Relaxed structures: Sb3Ti on amorphous HfSiO4

The learned potential PET-MAD made the oxide and the electrode by melting and quenching. DFT then relaxed the atoms toward forces of 0.1 eV/Å.

A periodic stack of oxide and electrode (Hf19O76Sb35Si19Ti11), relaxed in r2SCAN:
160
Lattice="10.5 0 0 0 10.5 0 0 0 27.7647" pbc="T T T"
O 6.451 1.914 0.044
Si 10.399 1.807 0.335
O 2.24 9.291 0.384
O 7.377 7.467 0.494
Hf 9.424 8.395 0.703
O 5.287 9.291 0.815
O 10.311 6.683 1.013
O 4.018 6.798 1.35
O 5.998 5.025 1.361
Si 6.577 8.538 1.44
Hf 5.948 0.915 1.504
O 7.632 9.807 1.519
O 3.755 0.974 1.71
O 3.383 4.213 1.806
O 0.036 1.6 1.922
Hf 1.816 -0.001 1.966
Si 4.474 5.396 1.968
O 10.36 9.592 1.979
O 8.821 4.755 2.071
Si 9.767 6.019 2.392
O 7.728 1.767 2.48
O 5.494 2.571 2.645
Hf 7.196 3.778 2.615
O 8.845 7.351 2.819
Hf 3.565 2.574 2.929
O 6.372 8.003 2.953
Hf 9.075 0.428 3.068
O 2.447 9.097 3.164
O 0.335 5.776 3.55
O 4.683 5.493 3.579
O 1.986 1.272 3.65
Si 7.748 7.99 3.87
O 8.222 9.473 4.189
O 7.168 4.447 4.417
O 9.632 1.283 4.71
Si 2.686 8.697 4.715
O 3.925 2.158 4.874
O 3.971 7.703 4.888
Si 4.196 6.102 5.009
O 7.591 6.993 5.109
Si 2.695 1.16 5.173
O 1.404 7.9 5.309
Hf 0.952 5.992 5.415
O 2.812 5.385 5.455
O 2.998 10.102 5.493
O 10.159 4.041 5.649
Si 6.989 5.554 5.589
O 5.44 5.764 5.999
O 1.692 1.772 6.277
Hf 10.298 2.066 6.317
O 7.884 5.096 6.851
Si 9.445 4.693 7.005
O 10.412 5.968 7.168
O 9.528 3.324 7.908
Sb 9.95 10.045 7.915
Sb 7.226 0.482 8.185
Sb 5.884 3.111 8.957
Sb 3.562 10.06 9.367
Ti 8.59 2.502 9.538
Sb 2.381 7.241 9.84
Sb 5.165 5.817 9.852
Sb 0.609 1.022 10.026
Sb 9.726 7.723 10.024
Sb 6.2 8.791 10.277
Sb 1.111 4.533 10.452
Sb 8.52 5.211 10.457
Ti 8.627 10.231 10.671
Ti 5.468 1.024 10.868
Sb 3.879 3.115 11.286
Ti 6.366 4.302 11.972
Ti 3.605 8.645 11.956
Sb 7.806 1.816 12.266
Ti 3.544 5.633 12.264
Ti 0.633 6.688 12.35
Sb 1.001 10.035 12.507
Ti 6.665 9.737 12.867
Sb 5.785 7.173 13.08
Sb 9.091 8.537 13.062
Sb 4.1 0.535 13.239
Sb 1.053 3.726 13.207
Sb 8.884 5.095 13.435
Sb 2.584 7.514 14.24
Sb 4.937 3.985 14.351
Ti 6.318 1.415 14.627
Ti 2.568 4.926 15.162
Ti 4.751 9.254 15.203
Sb 8.953 1.573 15.719
Sb 7.626 9.473 15.769
Sb 7.895 5.864 16.283
Sb 5 6.594 16.319
Sb 1.974 2.455 16.579
Sb 1.976 9.287 16.926
Sb 4.764 1.199 17.071
Sb 1.244 6.358 17.148
Sb 7.361 3.124 17.387
Sb 4.469 9.046 18.147
Sb 3.174 4.598 18.33
Sb 9.37 6.462 18.699
Sb 1.249 2.588 19.33
Sb 9.269 3.802 19.665
O 6.285 6.48 20.24
O 7.246 9.231 20.672
Si 6.954 7.677 21.055
O 4.846 0.451 21.167
O 2.982 6.095 21.55
O 5.77 4.037 21.614
Hf 4.95 5.906 21.785
O 8.305 7.118 21.82
O 2.377 10.218 22.003
Si 3.653 0.679 22.196
O 0.401 6.759 22.153
O 5.723 7.919 22.159
O 9.988 9.22 22.163
Hf 6.338 10.095 22.199
O 7.216 1.52 22.404
Si 1.711 5.857 22.511
Si 9.633 7.685 22.497
O 3.201 2.165 22.601
Si 6.652 3.154 22.605
O 1.285 4.309 22.575
O 0.238 1.616 22.889
O 8.165 3.743 22.922
Hf 0.839 10.181 23.183
O 4.498 0.029 23.573
Hf 8.978 2.138 23.637
O 4.799 5.792 23.732
Hf 1.797 2.886 23.807
O 7.35 9.295 23.821
O 5.939 3.022 24.037
O 2.046 6.277 24.072
O 9.426 7.696 24.182
O 1.353 8.859 24.597
O 2.289 0.855 24.786
Si 7.989 8.283 24.878
O 10.085 3.218 24.959
O 10.15 0.275 25.109
Si 3.873 0.354 25.054
O 2.754 3.881 25.16
O 7.871 1.43 25.311
Hf 3.767 5.574 25.333
O 7.423 6.93 25.495
Hf 0.776 7.061 25.49
O 4.705 1.406 25.871
Hf 6.158 2.733 25.95
Si 8.817 0.314 26.033
O 3.556 9.574 26.01
O 10.161 5.562 26.11
O 8.213 9.3 26.208
Si 9.553 4.093 26.251
Hf 1.491 10.028 26.346
O 7.905 4.193 26.411
O 5.272 4.483 26.385
O 2.463 6.863 26.536
O 5.032 6.965 26.519
O 0.114 8.541 26.851
Hf 6.651 5.889 26.978
O 9.228 0.767 27.535
O 1.286 1.141 27.574
O 10.109 3.29 27.567
Hf 3.768 8.06 27.639

A periodic stack of oxide and electrode (Hf19O76Sb35Si19Ti11), relaxed in r2SCAN:
160
Lattice="10.5 0 0 0 10.5 0 0 0 27.5329" pbc="T T T"
Hf 9.946 3.992 0.034
O 5.17 0.107 0.313
O 1.427 3.738 0.28
O 8.919 0.314 0.366
O 2.586 9.681 0.351
O 3.896 4.564 0.508
O 1.761 6.802 0.502
O 3.38 1.917 0.863
O 7.584 8.104 0.935
Hf 5.777 8.738 0.914
Si 2.817 3.478 1.009
Hf 1.231 8.639 1.235
O 9.926 2.402 1.598
Hf 8.65 6.6 1.555
Si 9.666 0.823 1.698
O 5.941 3.091 1.783
Hf 5.076 1.39 1.948
O 9.646 4.796 2.033
O 7.005 5.586 2.091
O 0.502 10.486 2.09
O 4.793 8.082 2.515
O 6.409 10.344 2.462
O 2.728 3.626 2.611
O 10.074 7.734 2.64
Si 6.488 4.247 2.815
O 8.777 0.718 3.069
O 2.458 9.154 3.153
Hf 9.621 3.439 3.502
O 7.687 3.482 3.576
Si 7.545 10.282 3.615
Si 3.803 8.357 3.706
O 4.333 1.321 3.779
O 5.307 4.6 3.89
O 8.029 8.755 3.894
Si 2.017 3.512 4.023
Hf 1.356 0.07 4.137
O 1.076 2.137 4.07
Si 9.551 8.203 4.138
O 0.895 4.679 4.167
O 3.233 7.055 4.482
O 10.4 9.449 4.702
O 4.507 9.275 4.881
O 7.033 0.475 4.966
O 9.565 6.934 5.126
O 3.13 3.613 5.169
Si 4.65 4.235 5.316
Hf 5.302 1.163 5.491
O 9.479 3.843 5.506
O 2.298 10.196 5.818
Hf 0.018 5.418 5.937
O 5.461 3.044 6.041
Si 3.246 6.641 6.068
O 4.484 5.582 6.217
Si 3.667 9.483 6.313
O 1.842 6.013 6.464
O 3.516 8.004 6.949
O 4.57 0.106 7.02
Sb 8.156 2.107 7.601
Sb 0.283 1.462 8.497
Sb 7.532 4.603 8.899
Sb 10.444 4.646 8.938
Sb 10.198 9.071 8.93
Sb 4.02 4.422 9.158
Sb 6.651 1.029 9.804
Sb 3.371 1.764 10.105
Ti 8.968 2.52 10.515
Sb 4.206 9.387 10.63
Ti 5.917 3.378 11.078
Sb 1.384 5.943 11.133
Sb 8.554 9.991 11.12
Sb 1.386 8.999 11.23
Sb 4.829 6.081 11.301
Sb 0.939 2.122 11.883
Ti 3.175 3.76 12.205
Sb 9.44 6.904 12.29
Sb 8.125 4.303 12.605
Ti 2.885 0.398 12.768
Sb 5.037 1.989 13.505
Ti 0.388 4.403 13.533
Ti 5.589 4.78 13.597
Sb 9.052 1.852 13.896
Sb 6.063 7.564 14.033
Sb 2.796 5.687 14.303
Sb 3.432 8.669 14.593
Sb 7.795 9.68 14.818
Sb 1.259 0.343 15.119
Sb 9.826 6.536 15.171
Ti 3.393 3.413 15.492
Ti 8.538 4.078 15.475
Ti 6.685 1.58 15.978
Sb 0.73 3.092 16.059
Sb 5.921 4.203 16.365
Ti 7.128 6.693 16.425
Sb 3.846 0.724 16.5
Ti 5.532 9.06 16.52
Sb 8.353 9.108 17.597
Sb 0.858 6.903 17.686
Sb 8.986 2.499 17.759
Sb 2.785 4.867 17.996
Sb 8.847 5.515 18.271
Sb 5.037 6.793 18.262
Sb 6.414 0.417 18.678
Sb 3.955 9.405 18.935
O 0.317 0.686 20.641
O 1.035 8.506 20.816
O 10.261 3.361 21.051
O 4.866 2.567 21.326
O 7.743 4.318 21.425
O 9.904 5.99 21.394
Si 0.466 9.836 21.518
Si 0.498 2.026 21.602
O 2.135 2.234 21.662
Si 9.313 4.515 21.758
O 9.556 9.107 22.088
Si 3.652 1.937 22.191
Hf 6.006 3.906 22.304
Hf 0.552 7.261 22.356
O 3.847 0.351 22.468
O 4.792 5.392 22.592
O 2.587 7.74 22.789
O 10.228 1.528 22.947
O 1.315 10.069 22.93
O 1.429 5.521 23.27
O 9.546 4.398 23.377
O 3.909 2.751 23.612
Hf 3.402 6.173 23.732
Hf 3.233 9.47 23.707
Hf 8.635 8.981 23.814
O 7.024 10.171 23.757
O 7.413 7.422 23.983
O 1.26 3.078 24.114
O 6.733 3.565 24.068
Si 0.478 4.452 24.127
O 10.236 7.629 24.26
O 4.703 7.765 24.302
Hf 0.75 1.188 24.633
Si 6.166 7.439 25.014
O 4.726 0.002 25.134
Si 3.595 3.093 25.172
O 2.171 10.2 25.23
Si 6.337 10.319 25.199
O 9.498 10.285 25.189
O 3.434 4.725 25.274
O 2.315 7.007 25.467
O 0.235 4.951 25.652
O 2.513 2.063 25.826
O 6.065 5.988 25.75
Hf 6.482 4.01 25.917
O 6.531 8.815 25.94
O 7.262 0.911 26.021
O 4.92 2.757 26.075
Hf 0.386 7.04 26.136
O 9.988 1.977 26.157
Si 8.866 0.787 26.345
Hf 3.456 0.486 26.759
O 8.051 3.647 26.97
Hf 3.367 6.191 27.046
O 0.007 8.602 27.269
O 9.467 6.063 27.376
O 4.633 7.57 27.368

A periodic stack of oxide and electrode (Hf19O76Sb35Si19Ti11), relaxed in r2SCAN:
160
Lattice="10.5 0 0 0 10.5 0 0 0 27.1617" pbc="T T T"
O 5.812 9.457 0.074
Hf 1.443 2.042 0.226
O 3.405 5.33 0.447
O 10.037 1.823 0.538
Hf 10.379 6.262 0.653
Si 2.304 8.922 0.785
O 1.337 7.643 0.884
O 8.284 9.707 1.026
O 5.581 7.043 1.217
Si 5.283 8.63 1.378
O 1.488 10.253 1.426
O 8.929 7.08 1.539
O 3.692 8.784 1.647
O 2.379 2.437 1.948
O 7.837 2.779 1.998
O 0.409 4.884 1.988
Hf 4.491 5.644 1.974
O 4.951 3.469 2.106
O 6.185 9.106 2.64
Si 6.512 3.404 2.696
Hf 8.376 8.589 2.721
Si 3.732 2.418 2.753
O 4.537 1.045 2.869
O 6.609 5.018 2.981
Si 0.823 10.217 2.992
O 10.24 9.049 3.145
O 0.076 1.107 3.346
O 3.352 6.305 3.396
Si 0.153 4.94 3.568
Hf 8.8 1.765 3.822
O 7.863 0.047 3.876
O 9.061 4.749 3.888
O 6.549 2.516 4.045
O 2.086 9.975 3.968
Hf 5.779 0.102 4.07
O 7.795 7.145 4.123
O 3.489 3.13 4.196
Si 7.667 5.573 4.226
O 0.773 6.318 4.169
O 0.868 3.702 4.362
Si 2.324 6.477 4.648
O 4.549 9.255 4.733
Si 2.275 3.65 5.182
Si 3 9.368 5.165
O 7.061 4.835 5.537
O 2.486 7.845 5.471
O 2.613 5.189 5.617
O 8.579 2.196 5.685
O 5.577 1.102 5.898
Hf 6.74 2.936 6.129
O 2.297 2.672 6.437
O 2.952 10.368 6.427
Hf 3.878 1.562 6.935
O 4.992 3.314 7.072
Sb 4.416 5.403 8.071
Sb 8.753 10.48 8.346
Sb 3.431 8.077 8.941
Sb 0.426 1.744 9.003
Sb 7.16 2.171 9.235
Sb 4.433 1.243 9.816
Sb 10.011 4.382 10.191
Sb 3.19 4.087 10.263
Sb 6.189 5.126 10.36
Sb 1.062 7.592 10.462
Sb 8.398 8.674 10.545
Sb 5.433 8.983 10.925
Sb 1.063 0.075 11.297
Ti 8.948 1.154 11.336
Ti 4.08 6.607 11.307
Ti 1.396 5.128 12.262
Sb 7.885 3.461 12.57
Sb 0.353 2.583 12.968
Sb 6.784 0.627 13.109
Sb 2.479 7.58 13.269
Ti 8.008 8.679 13.418
Sb 3.067 1.028 13.543
Sb 9.731 6.205 13.633
Sb 5.839 6.508 13.589
Ti 4.91 9.102 13.784
Sb 3.312 4.185 14.02
Sb 10.263 9.835 14.363
Ti 7.658 4.979 14.838
Ti 8.789 1.744 14.868
Ti 2.314 9.474 15.244
Ti 1.075 1.738 15.556
Ti 1.469 5.809 15.609
Sb 6.39 2.58 15.995
Sb 7.062 9.093 16.02
Sb 3.909 7.447 16.108
Ti 5.041 4.99 16.199
Sb 4.711 0.123 16.391
Sb 9.824 4.084 16.356
Sb 0.302 8.022 16.777
Sb 2.678 3.656 16.961
Sb 7.468 6.467 17.229
Sb 9.343 0.875 17.491
Sb 1.551 0.021 17.821
Sb 6.333 3.027 18.861
Sb 5.308 5.67 18.892
Sb 9.201 3.283 19.058
O 1.787 5.078 20.3
O 0.983 8.003 20.342
Si 1.104 6.448 20.826
O 3.823 0.087 20.917
O 6.542 9.682 20.922
O 10.058 6.019 21.038
O 9.196 9.336 20.98
O 1.149 10.391 21.334
O 2.335 2.322 21.367
Si 0.252 9.038 21.418
Si 2.501 0.738 21.632
O 6.872 4.509 21.631
Si 5.024 9.683 21.581
O 4.59 8.14 21.665
Si 7.794 8.936 21.681
O 7.609 7.331 21.913
Hf 8.492 5.47 22.057
Hf 2.104 4.184 22.151
O 2.067 6.568 22.2
O 3.951 4.838 22.318
O 9.282 3.749 22.884
O 0.129 8.345 22.886
O 8.509 1.067 22.976
Hf 5.635 4.142 23.126
O 5.193 10.353 23.056
Hf 4.068 6.964 23.165
O 2.707 0.626 23.307
O 7.62 9.279 23.299
O 0.437 1.885 23.453
Si 9.368 2.261 23.507
O 6.452 2.465 23.591
O 0.8 5.09 23.616
O 5.833 6.026 23.763
O 2.716 8.48 23.791
Hf 6.826 0.637 24.039
O 2.59 3.162 24.045
O 8.5 5.957 24.073
Hf 1.194 7.126 24.078
Si 1.852 1.732 24.196
Hf 7.124 7.548 24.264
O 5.185 8.277 24.561
O 2.965 6.136 24.737
Hf 3.823 9.771 24.841
Hf 9.852 4.693 24.992
O 9.072 2.702 25.087
O 4.897 3.852 25.159
O 4.98 0.998 25.319
O 1.769 1.051 25.635
O 0.146 6.488 25.732
O 7.652 0.403 25.903
Hf 3.008 4.482 25.865
O 7.752 8.252 25.96
Si 5.019 2.457 26.077
O 1.137 3.795 26.314
O 2.825 9.237 26.454
O 3.579 2.626 26.813
O 6.374 2.631 26.917
O 9.039 4.589 26.897
Si 7.434 9.586 26.851
Hf 8.404 2.671 27.064

A periodic stack of oxide and electrode (Hf19O76Sb35Si19Ti11), relaxed in r2SCAN:
160
Lattice="10.5 0 0 0 10.5 0 0 0 26.7417" pbc="T T T"
O 9.317 2.813 0.017
Si 0.269 2.185 0.245
O 3.831 3.793 0.209
O 9.732 7.207 0.322
O 0.068 0.547 0.428
O 3.337 0.235 0.604
O 6.613 3.117 0.604
O 1.626 5.215 0.644
Hf 4.962 2.041 0.777
Si 8.133 3.419 0.954
O 8.418 4.972 1.131
Hf 0.9 6.976 1.159
O 6.618 7.89 1.473
O 9.221 9.311 1.641
O 0.891 2.66 1.679
O 1.419 9.22 1.785
Si 0.03 10.187 1.831
O 3.606 5.93 1.961
Hf 8.352 6.732 2.015
Si 2.993 9.895 1.964
O 6.2 0.904 2.065
Hf 2.631 3.918 2.063
O 4.08 8.758 2.184
O 3.78 2.396 2.31
O 8.425 2.532 2.419
O 10.199 6.706 2.822
Si 7.133 1.647 3.148
O 0.055 0.595 3.157
O 1.012 4.461 3.304
Hf 5.725 8.553 3.322
O 2.809 0.202 3.382
Hf 10.378 2.857 3.539
O 7.495 5.634 3.484
Si 3.623 6.156 3.605
O 7.794 8.192 3.712
O 3.5 4.56 4.02
O 2.219 6.886 3.99
O 7.921 0.59 4.102
O 6.393 2.723 4.071
O 4.926 6.959 4.101
O 9.414 4.277 4.646
Hf 0.521 6.021 4.636
O 5.071 9.959 4.552
Si 3.736 0.325 4.798
O 1.229 2.144 4.837
Si 8.08 5.206 4.899
O 10.331 8.663 4.866
Hf 0.775 0.028 5.031
Si 8.753 8.232 5.024
O 4.102 1.83 5.326
O 8.937 6.614 5.457
Si 8.141 0.399 5.732
Hf 2.665 3.441 5.693
O 2.576 10.247 5.788
O 1.344 4.842 5.925
O 9.712 0.733 5.994
Hf 5.956 2.926 5.985
O 7.122 4.555 5.986
O 8.005 9.275 6.028
O 7.1 1.351 6.474
O 4.367 4.17 6.586
Sb 4.822 8.694 7.756
Sb 1.968 6.418 8.28
Ti 4.017 4.554 8.408
Sb 2.223 2.516 8.635
Sb 9.807 5.892 9.065
Sb 2.199 9.196 9.061
Sb 5.994 2.902 9.287
Sb 5.878 6.51 9.264
Sb 9.79 2.967 9.389
Sb 6.445 10.181 9.481
Sb 9.474 8.718 9.851
Ti 1.495 4.524 10.574
Sb 4.008 0.787 10.86
Ti 1.281 7.181 11.028
Ti 4.358 8.631 10.967
Sb 10.37 0.598 11.276
Sb 3.837 5.88 11.478
Ti 4.734 3.212 11.84
Sb 7.544 4.866 11.955
Ti 9.865 3.065 12.303
Sb 7.3 1.972 12.352
Sb 2.059 2.586 12.703
Sb 6.429 9.029 12.697
Sb 9.429 8.568 12.787
Sb 0.256 5.511 12.994
Sb 2.396 8.639 13.137
Ti 3.808 0.453 13.631
Ti 0.625 0.285 13.801
Ti 4.573 7.412 14.311
Sb 6.725 5.686 14.508
Sb 5.08 2.809 14.681
Sb 3.17 5.044 14.655
Sb 9.001 1.863 14.858
Ti 0.843 3.645 15.171
Sb 5.641 9.848 15.362
Sb 2.171 1.365 15.948
Ti 2.987 9.311 15.884
Sb 0.266 9.177 16.106
Sb 8.846 6.467 16.324
Sb 9.322 3.708 17.058
Sb 4.024 7.064 17.136
Sb 5.256 3.066 17.581
Sb 2.614 4.421 17.617
Sb 7.347 9.839 17.572
Sb 4.539 0.194 18.097
Sb 6.773 7.13 18.262
O 0.27 8.474 19.715
O 6.975 1.479 20.44
O 8.555 9.956 20.386
O 5.068 3.331 20.454
Si 10.013 9.483 20.77
O 0.692 5.963 21.001
Si 0.853 7.528 20.955
O 2.01 3.362 21.095
Si 6.412 2.807 21.182
Si 7.358 0.143 21.263
O 6.133 9.57 21.341
O 0.46 0.09 21.433
O 7.552 3.887 21.523
O 2.149 8.265 21.537
O 3.422 0.791 21.617
Hf 3.712 2.721 21.82
O 10.018 8.194 21.905
O 3.385 5.367 22.174
Hf 1.445 4.676 22.365
Hf 2.127 10.118 22.38
O 4.847 7.602 22.62
O 5.739 2.378 22.663
O 7.816 0.496 22.762
Si 5.966 8.771 22.757
Si 4.401 6.136 23.133
O 7.406 8.139 23.118
Hf 7.417 4.42 23.425
O 0.469 3.242 23.473
O 5.665 5.3 23.616
O 2.938 3.29 23.708
Hf 9.213 7.541 23.672
O 8.872 5.64 23.771
O 0.937 6.726 23.835
O 5.367 9.893 23.829
O 2.035 0.859 24.068
O 2.628 8.916 24.166
Hf 6.748 1.205 24.318
Si 1.639 2.447 24.26
O 3.458 6.387 24.533
O 7.559 2.94 24.626
Si 2.123 7.437 24.635
O 9.958 8.94 24.853
Hf 3.923 10.122 25.356
O 4.975 1.31 25.557
O 7.697 0.279 25.786
O 7.467 7.903 25.817
O 1.34 2.528 25.864
O 2.159 7.479 26.279
O 4.937 8.74 26.25
Hf 8.795 9.308 26.337
O 5.499 6.216 26.549
Hf 3.625 5.69 26.591
Si 6.1 7.698 26.648

A periodic stack of oxide and electrode (Hf19O76Sb35Si19Ti11), relaxed in r2SCAN:
160
Lattice="10.5 0 0 0 10.5 0 0 0 28.1943" pbc="T T T"
Hf 8.088 5.813 0.124
O 1.069 9.709 0.165
O 9.772 2.597 0.251
O 3.982 8.223 0.435
O 6.678 4.491 0.507
Si 5.389 3.584 0.82
O 3.992 4.512 0.989
O 9.052 10.312 1.285
Hf 0.623 6.455 1.482
O 7.212 7.082 1.635
O 2.72 6.444 1.68
Hf 7.458 9.076 1.829
Si 1.344 9.745 1.764
Hf 9.556 1.695 1.931
Si 4.216 8.889 1.933
O 5.624 9.708 1.943
O 9.398 5.513 1.957
O 5.486 2.819 2.222
O 1.414 4.386 2.241
Si 2.953 4.932 2.249
O 2.885 9.761 2.205
O 0.501 8.431 2.268
O 0.775 0.622 2.451
O 7.769 1.709 2.703
O 4.352 7.869 3.166
Si 6.677 2.725 3.344
O 7.326 4.213 3.502
Hf 7.619 6.172 3.539
O 8.45 8.372 3.491
O 0.919 6.45 3.605
O 10.292 2.609 3.651
O 3.64 4.746 3.688
Hf 0.046 4.642 3.962
Hf 10.254 7.96 4.301
Hf 1.185 1.264 4.442
O 3.046 1.674 4.593
O 1.196 9.627 4.575
O 6.081 2.109 4.696
O 9.243 6.066 4.694
O 6.308 6.658 4.857
Hf 4.588 7.505 5.054
O 1.499 4.226 5.206
Si 3.026 4.794 5.253
O 3.156 6.334 5.694
Hf 4.494 2.05 5.858
O 4.597 9.099 6.143
O 3.951 3.878 6.186
O 10.254 8.528 6.224
Si 0.88 9.684 6.242
O 0.516 0.776 6.25
O 2.174 9.352 7.117
O 3.944 0.838 7.279
Si 3.749 9.745 7.391
Sb 9.243 3.305 7.595
Sb 6.844 2.004 8.657
O 4.187 9.188 8.814
Sb 7.649 4.857 9.36
Sb 4.622 7.303 9.4
Sb 7.71 7.905 9.492
Sb 1.676 3.11 9.566
Sb 0.381 8.162 9.689
Ti 9.532 2.626 10.225
Sb 2.018 6.024 10.498
Sb 1.671 0.172 10.608
Sb 8.223 0.332 10.796
Ti 6.968 3.011 11.328
Sb 5.836 8.134 11.82
Sb 5.114 5 12.114
Sb 2.424 3.085 12.366
Sb 5.251 1.239 12.563
Sb 0.092 7.15 12.61
Sb 9.204 3.247 12.985
Sb 0.023 0.055 13.07
Ti 2.661 0.492 13.234
Ti 2.39 5.678 13.338
Ti 7.811 0.865 13.637
Sb 3.126 8.241 13.797
Sb 8.297 6.041 14.076
Ti 6.644 3.934 14.308
Ti 5.414 6.762 14.401
Ti 1.149 2.77 14.806
Sb 7.598 8.799 14.807
Ti 5.071 10.018 14.757
Sb 3.974 4.34 15.248
Sb 0.608 5.487 15.419
Ti 9.001 3.577 15.803
Sb 9.689 0.922 15.862
Sb 2.787 0.618 15.973
Sb 6.417 1.748 15.964
Ti 2.908 6.778 16.377
Sb 1.119 8.879 16.92
Sb 6.943 5.401 17.097
Sb 5.199 8.468 17.06
Sb 8.097 8.207 17.615
Sb 1.476 2.536 17.708
Sb 3.893 4.14 18.116
Sb 8.174 1.484 18.253
Sb 9.058 4.194 18.565
Sb 1.812 5.861 18.97
Sb 2.961 8.464 18.988
O 4.887 6.26 20.847
O 9.673 9.65 20.886
O 7.757 7.554 20.968
O 1.418 1.388 21.633
O 3.065 3.495 21.712
Hf 3.335 5.424 21.714
Si 8.896 8.458 21.667
O 7.456 4.542 21.84
Hf 6.525 6.263 21.891
Hf 10.135 0.718 22.016
O 4.084 1.043 22.029
O 9.085 2.369 22.074
Si 2.795 1.99 22.194
O 10.04 4.823 22.441
O 9.995 7.487 22.355
O 1.791 6.289 22.505
Si 8.734 3.869 22.561
O 8.178 9.38 22.856
Si 0.249 6.194 22.952
O 4.708 5.617 23.353
O 6.903 7.196 23.605
O 5.631 9.506 23.603
O 0.049 0.08 23.805
Hf 4.906 0.768 23.814
O 6.552 1.776 23.879
O 2.801 1.967 23.912
Si 7.052 8.766 23.855
O 8.296 3.788 24.159
O 0.212 6.192 24.573
O 2.961 4.394 24.709
Si 7.026 2.996 24.829
Si 4.499 4.979 24.843
O 5.665 3.858 25.05
Si 2.243 3.001 25.095
O 0.649 3.078 25.226
Si 0.468 10.186 25.283
O 7.553 9.005 25.393
O 2.058 10.168 25.504
O 4.557 0.764 25.837
O 10.406 8.714 25.876
O 7.727 2.538 26.216
O 4.43 5.767 26.262
O 10.094 0.607 26.379
Hf 0.401 6.729 26.396
O 5.188 8.653 26.43
Hf 9.612 3.017 26.529
O 2.81 2.583 26.557
O 2.322 7.645 26.61
Si 6.745 8.376 26.658
Hf 3.403 9.457 26.825
O 9.436 5.016 26.965
O 7.128 6.839 26.958
Si 4.027 1.666 27.096
Hf 9.647 9.555 27.656
O 5.137 2.6 27.776
O 1.446 5.689 27.849
Hf 3.369 6.407 27.794
O 7.531 9.165 27.906
O 3.512 0.5 28.072
O 9.833 7.424 28.133
